Relaxed surfaces of FeRu2Te3Zr3 (Imm2)

Miller indices refer to the conventional cell with roughly a = 4.4 Å, b = 13.2 Å, c = 6.2 Å. A slab's termination, or an adsorbate's site, needn't be the most stable one. Unless it was free, the lattice is the bulk crystal's, which may come from another functional.

A (010) slab (2 Fe, 4 Ru, 6 Te and 6 Zr atoms), relaxed in r2SCAN+rVV10:
18
Lattice="4.3804 0 0 0 6.2106 0 0 0 25.9249" pbc="T T F"
Te 2.19 1.685 7.376
Zr 2.19 4.634 7.652
Ru 0 6.136 7.685
Zr 0 1.518 9.608
Fe 2.19 3.148 9.674
Te 0 4.532 9.723
Te 2.19 1.583 11.802
Zr 2.19 4.643 11.847
Ru 0 6.198 11.859
Zr 0 1.537 14.078
Ru 2.19 3.093 14.066
Te 0 4.689 14.123
Te 2.19 1.427 16.202
Fe 0 0.043 16.251
Zr 2.19 4.624 16.317
Ru 2.19 3.031 18.24
Zr 0 1.529 18.273
Te 0 4.791 18.549

A (100) slab (5 Fe, 10 Ru, 15 Te and 15 Zr atoms), relaxed in r2SCAN+rVV10:
45
Lattice="6.2106 0 0 0 13.1402 0 0 0 23.7608" pbc="T T F"
Te 4.589 2.092 7.308
Te 4.589 11.048 7.308
Te 4.494 6.57 7.389
Zr 1.483 2.103 7.599
Zr 1.535 6.57 7.626
Zr 1.483 11.038 7.599
Ru 0.031 4.348 7.667
Ru 0.031 8.792 7.667
Fe 0.015 0 7.761
Zr 4.693 4.412 9.628
Zr 4.693 8.728 9.628
Zr 4.749 0 9.661
Ru 3.073 2.184 9.682
Te 1.631 4.421 9.707
Fe 3.043 6.57 9.675
Te 1.631 8.719 9.707
Ru 3.073 10.956 9.682
Te 1.536 0 9.763
Fe 0.025 0 11.88
Te 4.706 2.138 11.88
Zr 1.541 2.174 11.88
Ru 0 4.392 11.88
Zr 1.556 6.57 11.88
Te 4.57 6.57 11.88
Ru 0 8.748 11.88
Zr 1.541 10.966 11.88
Te 4.706 11.002 11.88
Te 1.536 0 13.998
Zr 4.749 0 14.1
Ru 3.073 2.184 14.079
Te 1.631 4.421 14.053
Zr 4.693 4.412 14.133
Fe 3.043 6.57 14.086
Te 1.631 8.719 14.053
Zr 4.693 8.728 14.133
Ru 3.073 10.956 14.079
Fe 0.015 0 15.999
Ru 0.031 4.348 16.094
Zr 1.535 6.57 16.135
Ru 0.031 8.792 16.094
Zr 1.483 2.103 16.162
Zr 1.483 11.038 16.162
Te 4.494 6.57 16.371
Te 4.589 2.092 16.453
Te 4.589 11.048 16.453

A (132) slab (5 Fe, 10 Ru, 15 Te and 15 Zr atoms), relaxed in r2SCAN+rVV10 with the first 9 atoms held:
45
Lattice="7.5899 0 0 0.0129 10.7389 0 0 0 23.8714" pbc="T T F"
Fe 0.001 0.001 11.939
Te 2.475 0.879 11.934
Ru 2.529 3.587 11.924
Zr 2.52 6.281 11.902
Ru 5.085 7.167 11.937
Te 0.041 8.098 11.886
Zr 5.113 9.861 11.936
Zr 7.582 2.669 11.96
Te 5.099 4.458 11.986
Te 2.645 0.939 7.351
Te 5.074 4.388 7.367
Te 0.17 7.962 7.427
Zr 0.102 2.705 7.641
Zr 5.14 9.836 7.635
Ru 0.018 0.032 7.734
Zr 2.54 6.206 7.69
Ru 5.051 7.19 7.716
Fe 2.51 3.598 7.788
Zr 3.741 2.738 9.668
Ru 6.376 3.581 9.73
Zr 6.347 6.323 9.675
Fe 1.325 7.128 9.735
Zr 1.227 9.845 9.721
Ru 3.842 10.721 9.725
Te 6.33 0.918 9.817
Te 1.266 4.54 9.752
Te 3.722 8.062 9.759
Te 6.321 0.948 14.052
Fe 6.383 3.526 14.143
Te 1.182 4.486 14.099
Ru 1.296 7.145 14.129
Te 3.798 8.06 14.128
Zr 1.215 9.879 14.146
Ru 3.849 10.728 14.135
Zr 3.81 2.73 14.191
Zr 6.275 6.275 14.195
Ru 7.552 0 16.138
Ru 2.523 3.615 16.143
Fe 5.067 7.149 16.081
Zr 7.591 2.674 16.177
Zr 2.631 6.248 16.229
Zr 5.11 9.774 16.226
Te 5.207 4.46 16.407
Te 2.63 0.822 16.541
Te 0.019 7.94 16.513

A (101) slab (3 Fe, 6 Ru, 9 Te and 9 Zr atoms), relaxed in r2SCAN+rVV10 with the first 9 atoms held:
27
Lattice="7.5899 0 0 -3.7848 6.5789 0 0 0 24.0092" pbc="T T F"
Te 1.292 2.234 11.08
Te 5.003 4.379 11.14
Te 1.301 6.52 11.14
Ru 2.516 0.001 12.011
Ru -1.254 2.181 12.011
Fe 2.529 4.372 12.017
Zr 3.771 2.214 12.897
Zr 0.038 4.373 12.897
Zr 3.784 6.542 12.93
Te 0.044 0.076 7.634
Te 3.706 2.187 7.634
Te 0.047 4.303 7.634
Fe 1.269 2.194 8.491
Ru 5.056 4.38 8.452
Ru 1.275 6.567 8.452
Zr 2.521 0.005 9.311
Zr -1.253 2.188 9.311
Zr 2.526 4.367 9.332
Te 6.344 2.14 14.74
Te 2.55 4.409 14.668
Te -1.309 6.566 14.74
Fe 3.789 6.551 15.525
Ru 3.782 2.19 15.573
Ru 0.012 4.37 15.573
Zr 1.226 2.12 16.458
Zr 4.999 4.445 16.45
Zr 1.36 6.55 16.45

A (010) slab (3 Fe, 6 Ru, 9 Te and 9 Zr atoms), relaxed in r2SCAN+rVV10 with the first 9 atoms held:
27
Lattice="4.3804 0 0 0 6.2106 0 0 0 32.495" pbc="T T F"
Zr 0 1.523 14.091
Ru 2.19 3.092 14.07
Te 0 4.686 14.109
Te 2.19 1.476 16.248
Zr 2.19 4.686 16.248
Fe 0 6.209 16.248
Zr 0 1.523 18.404
Ru 2.19 3.092 18.425
Te 0 4.686 18.386
Te 2.19 1.691 7.376
Zr 2.19 4.639 7.649
Ru 0 6.141 7.683
Zr 0 1.523 9.609
Fe 2.19 3.153 9.674
Te 0 4.537 9.72
Te 2.19 1.584 11.806
Zr 2.19 4.641 11.842
Ru 0 6.198 11.861
Ru 0 6.198 20.634
Te 2.19 1.584 20.689
Zr 2.19 4.641 20.653
Fe 2.19 3.153 22.821
Te 0 4.537 22.775
Zr 0 1.523 22.886
Zr 2.19 4.639 24.846
Ru 0 6.141 24.812
Te 2.19 1.691 25.119
